Relaxed crystal structures

Na3ZrNbSi3O12 (Cc), relaxed in r2SCAN+rVV10:
{"group": "Cc", "cell": {"a": 15.677, "b": 9.051, "c": 8.946, "beta": 125.28}, "sites": [["Na", "4a", 0, 0.0631, 0], ["Na", "4a", 0.0706, 0.2697, 0.7444], ["Na", "4a", 0.314, 0.1138, 0.9881], ["Zr", "4a", 0.4237, 0.2492, 0.816], ["Nb", "4a", 0.213, 0.2545, 0.1817], ["Si", "4a", 0.1726, 0.1025, 0.5036], ["Si", "4a", 0.3182, 0.4566, 1.0107], ["Si", "4a", 0.4623, 0.1089, 0.486], ["O", "4a", 0.0614, 0.3103, 1.0056], ["O", "4a", 0.0751, 0.1676, 0.4968], ["O", "4a", 0.1652, 0.0788, 1.0027], ["O", "4a", 0.1764, 0.1416, 0.326], ["O", "4a", 0.229, 0.3544, 0.999], ["O", "4a", 0.2608, 0.4219, 0.34], ["O", "4a", 0.2783, 0.1582, 0.6884], ["O", "4a", 0.3551, 0.1703, 0.2952], ["O", "4a", 0.3851, 0.4542, 0.6995], ["O", "4a", 0.3987, 0.3503, 1.0044], ["O", "4a", 0.4547, 0.1651, 0.6478], ["O", "4a", 0.4709, 0.0676, 0.9955]]}

NaAlSi2O6 (C2/c), relaxed in r2SCAN+rVV10:
{"group": "C2/c", "cell": {"a": 9.396, "b": 8.537, "c": 5.211, "beta": 107.47}, "sites": [["Na", "4e", 0, 0.1985, 0.25], ["Al", "4e", 0, 0.593, 0.25], ["Si", "8f", 0.2091, 0.0939, 0.771], ["O", "8f", 0.1091, 0.4232, 0.129], ["O", "8f", 0.1387, 0.2644, 0.7032], ["O", "8f", 0.1454, 0.0091, 0.9945]]}

NaMg4(AsO4)3 (I-42d), relaxed in r2SCAN+rVV10:
{"group": "I-42d", "cell": {"a": 6.794, "c": 19.07}, "sites": [["Na", "4a", 0, 0, 0], ["Mg", "8c", 0, 0, 0.271], ["Mg", "8d", 0.2567, 0.25, 0.125], ["As", "4b", 0, 0, 0.5], ["As", "8d", 0.8448, 0.25, 0.125], ["O", "16e", 0.008, 0.2035, 0.1908], ["O", "16e", 0.0455, 0.2239, 0.3491], ["O", "16e", 0.0573, 0.2073, 0.5443]]}

NaGaGe2O6 (C2/c), relaxed in r2SCAN+rVV10:
{"group": "C2/c", "cell": {"a": 9.867, "b": 8.756, "c": 5.425, "beta": 106.69}, "sites": [["Na", "4e", 0, 0.1928, 0.25], ["Ga", "4e", 0, 0.5928, 0.25], ["Ge", "8f", 0.2115, 0.0969, 0.7724], ["O", "8f", 0.1034, 0.4177, 0.1268], ["O", "8f", 0.137, 0.0199, 1.0017], ["O", "8f", 0.1414, 0.2753, 0.6832]]}

Na3HfNbSi3O12 (Cc), relaxed in r2SCAN+rVV10:
{"group": "Cc", "cell": {"a": 15.638, "b": 9.029, "c": 8.936, "beta": 125.2}, "sites": [["Na", "4a", 0, 0.0628, 0], ["Na", "4a", 0.0711, 0.2702, 0.7462], ["Na", "4a", 0.3148, 0.1129, 0.9915], ["Hf", "4a", 0.4236, 0.249, 0.818], ["Nb", "4a", 0.2134, 0.2543, 0.1841], ["Si", "4a", 0.173, 0.1041, 0.5067], ["Si", "4a", 0.3189, 0.4566, 1.0125], ["Si", "4a", 0.4624, 0.1081, 0.4889], ["O", "4a", 0.0618, 0.3102, 1.0096], ["O", "4a", 0.0743, 0.1694, 0.4967], ["O", "4a", 0.1656, 0.0776, 1.0064], ["O", "4a", 0.1777, 0.1419, 0.3298], ["O", "4a", 0.2297, 0.3539, 1.0012], ["O", "4a", 0.2611, 0.4228, 0.3409], ["O", "4a", 0.2781, 0.1608, 0.6919], ["O", "4a", 0.3558, 0.1704, 0.2977], ["O", "4a", 0.3857, 0.4524, 0.7001], ["O", "4a", 0.3998, 0.3504, 1.0061], ["O", "4a", 0.4532, 0.1613, 0.6502], ["O", "4a", 0.4709, 0.0689, 0.9959]]}

NaSbO3 (R-3), relaxed in r2SCAN+rVV10:
{"group": "R-3", "cell": {"a": 5.301, "c": 15.74}, "sites": [["Na", "6c", 0, 0, 0.1399], ["Sb", "6c", 0, 0, 0.3396], ["O", "18f", 0.0106, 0.3875, 0.9289]]}

NaNbO3 (R-3), relaxed in r2SCAN+rVV10:
{"group": "R-3", "cell": {"a": 5.329, "c": 15.383}, "sites": [["Na", "6c", 0, 0, 0.1418], ["Nb", "6c", 0, 0, 0.3521], ["O", "18f", 0.0116, 0.3957, 0.9272]]}

NaNbO3 (R-3), relaxed in LDA:
{"group": "R-3", "cell": {"a": 5.282, "c": 15.189}, "sites": [["Na", "6c", 0, 0, 0.1413], ["Nb", "6c", 0, 0, 0.3513], ["O", "18f", 0.0134, 0.3968, 0.9269]]}
